Relaxed surfaces of MgFe2O4 (Fd-3m)

Miller indices refer to the conventional cell with roughly a = 8.4 Å. A slab's termination, or an adsorbate's site, needn't be the most stable one. Unless it was free, the lattice is the bulk crystal's, which may come from another functional.

A (100) slab with NH3 added as an adsorbate (16 Fe, 3 H, 8 Mg, 1 N and 32 O atoms, net moment 0.1 μB), relaxed in RPBE with the first 29 atoms held:
60
Lattice="8.625 0 0 0 8.625 0 0 0 22.8611" pbc="T T F"
O 6.774 8.522 6.356
O 6.033 5.007 6.637
Mg 5.668 6.949 6.704
O 2.617 4.99 6.827
O 1.728 0.001 6.861
O 4.566 2.241 6.853
O 0.257 6.68 6.893
Fe 8.546 8.57 6.924
O 8.337 1.788 7.009
Fe 2.171 6.788 7.006
O 3.836 7.442 6.953
Fe 6.332 1.684 7.063
Fe 4.431 4.118 7.074
Mg 3.342 0.854 7.804
Mg 7.604 5.41 7.868
Fe 2.178 4.412 8.683
O 6.237 6.76 8.782
O 2.132 2.277 8.922
O 6.511 1.95 9.02
Fe 0.036 2.073 8.975
O 0.171 4.234 8.966
O 4.252 4.484 9.025
O 8.445 0.017 9.057
O 2.307 6.443 9.14
O 4.418 0.009 9.402
Fe 4.294 6.528 9.413
Fe 6.513 8.605 9.502
Mg 5.362 3.21 10.138
Mg 1.049 7.571 10.223
Fe 2.188 2.145 10.862
Fe 8.592 4.233 10.932
O 0.115 2.134 10.976
O 6.619 4.33 11.226
O 4.121 2.145 11.291
O 8.565 6.276 11.311
Fe 4.327 0.053 11.376
O 2.199 0.177 11.446
O 4.473 6.535 11.399
O 6.439 8.495 11.433
O 1.92 4.012 11.574
Fe 6.493 6.364 11.678
Mg 3.28 5.334 12.449
Mg 7.648 1.289 12.543
Fe 0.069 6.645 13.238
O 4.119 0.379 13.317
Fe 4.249 2.195 13.379
O 8.141 3.345 13.445
Fe 6.477 3.99 13.366
Fe 2.042 0.37 13.481
O 6.053 2.16 13.511
O 4.558 4.093 13.465
O 0.209 8.513 13.498
Mg 1.359 3.806 13.603
O 6.901 5.791 13.551
O 1.719 5.75 13.745
O 2.448 2.211 13.957
H 2.287 6.972 15.115
N 2.451 7.964 15.375
H 3.424 8.087 15.657
H 1.842 8.216 16.154

A (100) slab (16 Fe, 8 Mg and 32 O atoms, net moment 0.3 μB), relaxed in RPBE with the first 29 atoms held:
56
Lattice="8.625 0 0 0 8.625 0 0 0 22.8611" pbc="T T F"
O 6.774 8.522 6.356
O 6.033 5.007 6.637
Mg 5.668 6.949 6.704
O 2.617 4.99 6.827
O 1.728 0.001 6.861
O 4.566 2.241 6.853
O 0.257 6.68 6.893
Fe 8.546 8.57 6.924
O 8.337 1.788 7.009
Fe 2.171 6.788 7.006
O 3.836 7.442 6.953
Fe 6.332 1.684 7.063
Fe 4.431 4.118 7.074
Mg 3.342 0.854 7.804
Mg 7.604 5.41 7.868
Fe 2.178 4.412 8.683
O 6.237 6.76 8.782
O 2.132 2.277 8.922
O 6.511 1.95 9.02
Fe 0.036 2.073 8.975
O 0.171 4.234 8.966
O 4.252 4.484 9.025
O 8.445 0.017 9.057
O 2.307 6.443 9.14
O 4.418 0.009 9.402
Fe 4.294 6.528 9.413
Fe 6.513 8.605 9.502
Mg 5.362 3.21 10.138
Mg 1.049 7.571 10.223
Fe 2.199 2.176 10.858
Fe 8.606 4.25 10.949
O 0.106 2.148 10.961
O 6.619 4.339 11.222
O 2.199 0.203 11.342
O 4.134 2.14 11.304
O 8.561 6.299 11.339
Fe 4.348 0.087 11.385
O 4.485 6.55 11.396
O 6.444 8.507 11.44
O 1.926 4.025 11.577
Fe 6.492 6.373 11.674
Mg 3.293 5.375 12.492
Mg 7.654 1.301 12.557
Fe 2.018 0.476 13.299
Fe 0.118 6.665 13.29
O 4.024 0.368 13.352
Fe 4.234 2.212 13.436
O 8.148 3.339 13.407
Fe 6.483 3.994 13.354
O 6.039 2.155 13.502
O 4.57 4.102 13.467
O 6.924 5.793 13.529
O 0.252 8.541 13.508
Mg 1.355 3.836 13.652
O 1.722 5.777 13.726
O 2.462 2.263 14.003
